Relaxed point defects in Na2TaNbO4 (Pmma)

Each is one defect in a periodic cell, named by the atoms that it adds and removes. Nearby atoms may have rearranged, and its site needn't be the most stable one. Unless it was free, the lattice is the bulk crystal's, which may come from another functional.

One interstitial H atom (HNa24Nb12O48Ta12, charge -1), loosely relaxed in r2SCAN+rVV10:
97
Lattice="0 8.8293 -5.0992 0 -8.8293 -5.0992 -11.4721 0 0" pbc="T T T"
Na -0.048 0.011 -10.184
O -9.922 -1.472 -9.319
O -7.295 -1.467 -9.32
Nb -2.87 -1.473 -9.318
O -9.938 1.47 -9.321
O -7.347 1.47 -9.322
Nb -3.002 1.472 -9.234
Ta -8.605 -2.942 -8.491
Ta -8.618 -0.001 -8.492
O -1.534 -0.017 -8.453
Ta -8.618 2.94 -8.493
O -1.535 2.955 -8.455
O -4.189 -2.949 -8.446
O -1.518 -2.942 -8.443
O -4.154 -0.104 -8.283
O -4.153 3.046 -8.277
Na -5.712 1.471 -7.694
Na -0.021 1.469 -7.655
Na -0.01 -4.413 -7.63
Na -5.735 -1.493 -7.628
Na -0.004 -1.476 -7.639
Na -5.735 4.434 -7.626
Na -0.004 4.413 -7.639
O -7.282 -2.952 -6.835
Ta -2.853 -2.958 -6.79
O -9.928 -2.946 -6.836
O -9.937 -0.005 -6.837
O -7.288 0.002 -6.843
Ta -2.817 -0.021 -6.757
O -9.937 2.944 -6.837
O -7.289 2.938 -6.843
Ta -2.816 2.962 -6.756
Nb -8.611 -4.419 -5.959
O -4.195 -4.408 -5.981
O -1.559 -4.431 -5.961
Nb -8.607 -1.475 -5.963
O -1.509 -1.502 -5.955
Nb -8.617 1.468 -5.969
O -4.144 1.47 -5.953
O -1.495 1.469 -5.953
Nb -8.607 4.415 -5.963
O -1.508 4.442 -5.954
O -1.631 -7.359 -5.919
O -4.155 -1.492 -5.947
O -4.154 4.432 -5.946
Na -5.744 -5.877 -5.166
Na -0.048 -5.902 -5.085
Na -0.006 -2.965 -5.086
Na -5.716 -2.948 -5.085
Na -11.469 -0.012 -5.081
Na -5.708 -0.005 -5.137
Na -5.709 2.945 -5.136
Na -11.469 2.951 -5.08
Na -5.716 5.889 -5.085
Na -0.005 5.905 -5.084
H -4.744 -7.351 -4.441
O -9.923 -4.417 -4.219
O -7.295 -4.422 -4.22
Nb -2.871 -4.416 -4.217
O -9.919 -1.48 -4.219
O -7.294 -1.47 -4.223
Nb -2.839 -1.488 -4.226
O -9.929 1.47 -4.222
O -7.313 1.47 -4.25
Nb -2.833 1.471 -4.239
O -9.919 4.421 -4.219
O -7.294 4.411 -4.223
Nb -2.84 4.427 -4.224
Ta -8.605 -2.948 -3.391
Ta -8.617 -0.002 -3.399
O -4.173 -0.032 -3.422
Ta -8.617 2.941 -3.398
O -4.176 2.97 -3.42
O -4.189 -2.941 -3.346
O -1.518 -2.949 -3.346
O -1.515 -0.009 -3.345
O -1.515 2.948 -3.344
Na -5.79 1.469 -2.684
Na -5.72 -1.457 -2.561
Na -5.72 4.399 -2.561
Na -0.009 -1.478 -2.532
Na -0.03 1.47 -2.522
O -7.299 0.002 -1.75
O -7.299 2.938 -1.75
O -9.929 -2.943 -1.737
O -7.282 -2.936 -1.736
Ta -2.852 -2.929 -1.692
O -9.942 -0.003 -1.74
Ta -2.891 0.011 -1.721
O -9.942 2.943 -1.74
Ta -2.893 2.928 -1.721
O -4.232 1.465 -1.291
Nb -8.611 -1.472 -0.861
O -4.193 -1.482 -0.883
O -1.556 -1.461 -0.863
Nb -8.623 1.469 -0.864
Na -5.735 -0.009 -0.064
